Relaxed crystal structures

CsCrSnS4 (Pm), relaxed in r2SCAN+rVV10:
{"group": "Pm", "cell": {"a": 6.188, "b": 3.676, "c": 8.484, "beta": 104.72}, "sites": [["Cs", "1a", 0, 0, 0], ["Cr", "1a", 0.1293, 0, 0.5043], ["Sn", "1b", 0.6298, 0.5, 0.5033], ["S", "1a", 0.5096, 0, 0.6762], ["S", "1a", 0.748, 0, 0.3309], ["S", "1b", 0.0346, 0.5, 0.6647], ["S", "1b", 0.2261, 0.5, 0.3438]]}

CsFeSnS3 (Cmcm), relaxed in r2SCAN+rVV10:
{"group": "Cmcm", "cell": {"a": 4, "b": 15.073, "c": 10.958}, "sites": [["Cs", "4c", 0, 0.2719, 0.25], ["Fe", "4c", 0, 0.5494, 0.25], ["Sn", "4a", 0, 0, 0], ["S", "4c", 0, 0.9667, 0.25], ["S", "8f", 0, 0.3797, 0.571]]}

Cs2Mn4SnAs2 (I4/mmm), relaxed in r2SCAN+rVV10:
{"group": "I4/mmm", "cell": {"a": 4.418, "c": 23.966}, "sites": [["Sn", "2a", 0, 0, 0], ["Mn", "8g", 0, 0.5, 0.0682], ["As", "4e", 0.5, 0.5, 0.1259], ["Cs", "4e", 0, 0, 0.1968]]}

CsMn2SnAs3 (Pmm2), relaxed in r2SCAN+rVV10:
{"group": "Pmm2", "cell": {"a": 4.146, "b": 4.157, "c": 10.865}, "sites": [["Cs", "1a", 0, 0, 0.513], ["As", "1a", 0, 0, -0.0065], ["Mn", "1b", 0, 0.5, 0.8462], ["Mn", "1c", 0.5, 0, 0.8597], ["As", "1d", 0.5, 0.5, 0.7243], ["Sn", "1b", 0, 0.5, 0.159], ["As", "1d", 0.5, 0.5, 0.2998]]}

CsFeSnS4 (Cm), relaxed in r2SCAN+rVV10:
{"group": "Cm", "cell": {"a": 15.353, "b": 3.758, "c": 7.398, "beta": 101.17}, "sites": [["Fe", "2a", 0, 0, 0], ["Sn", "2a", -0.0036, 0, 0.496], ["S", "2a", 0.5789, 0, 0.0314], ["S", "2a", 0.6002, 0, 0.5309], ["S", "2a", 0.903, 0, 0.2], ["S", "2a", 0.9043, 0, 0.7194], ["Cs", "2a", 0.2474, 0, 0.8969]]}

CsFeSnS3 (Fmmm), relaxed in r2SCAN+rVV10:
{"group": "Fmmm", "cell": {"a": 16.504, "b": 14.129, "c": 5.578}, "sites": [["Fe", "8f", 0.25, 0.25, 0.25], ["S", "16o", 0.1764, 0.1597, 0], ["Sn", "8h", 0, 0.1599, 0], ["S", "8h", 0, 0.3342, 0], ["Cs", "8g", 0.3492, 0, 0]]}

CsFeSnSe3 (Fmmm), relaxed in r2SCAN+rVV10:
{"group": "Fmmm", "cell": {"a": 17.353, "b": 14.462, "c": 5.826}, "sites": [["Fe", "8f", 0.25, 0.25, 0.25], ["Se", "16o", 0.1746, 0.1571, 0], ["Sn", "8h", 0, 0.1629, 0], ["Se", "8h", 0, 0.3421, 0], ["Cs", "8g", 0.3451, 0, 0]]}

CsFeSnS3 (Fmm2), relaxed in r2SCAN+rVV10:
{"group": "Fmm2", "cell": {"a": 14, "b": 16.573, "c": 5.67}, "sites": [["Cs", "8c", 0, 0.15, 0], ["Fe", "8b", 0.25, 0.25, 0.2396], ["Sn", "8d", 0.1584, 0, 0.488], ["S", "8d", 0.1662, 0, 0.9374], ["S", "16e", 0.1597, 0.1772, 0.4894]]}

CsFeSnS3 (Fmm2), relaxed in r2SCAN:
{"group": "Fmm2", "cell": {"a": 14.257, "b": 16.753, "c": 5.734}, "sites": [["Cs", "8c", 0, 0.149, 0], ["Fe", "8b", 0.25, 0.25, 0.237], ["Sn", "8d", 0.1614, 0, 0.4855], ["S", "8d", 0.1666, 0, 0.928], ["S", "16e", 0.1614, 0.1781, 0.4868]]}

CsFeSnTe3 (Fmmm), relaxed in r2SCAN+rVV10:
{"group": "Fmmm", "cell": {"a": 18.676, "b": 15.229, "c": 6.178}, "sites": [["Fe", "8f", 0.25, 0.25, 0.25], ["Te", "16o", 0.171, 0.156, 0], ["Sn", "8h", 0, 0.1702, 0], ["Te", "8h", 0, 0.3549, 0], ["Cs", "8g", 0.337, 0, 0]]}

Cs2Mn4SnSb2 (I4/mmm), relaxed in r2SCAN+rVV10:
{"group": "I4/mmm", "cell": {"a": 4.639, "c": 24.3}, "sites": [["Sn", "2a", 0, 0, 0], ["Mn", "8g", 0, 0.5, 0.0634], ["Sb", "4e", 0.5, 0.5, 0.1271], ["Cs", "4e", 0, 0, 0.1977]]}
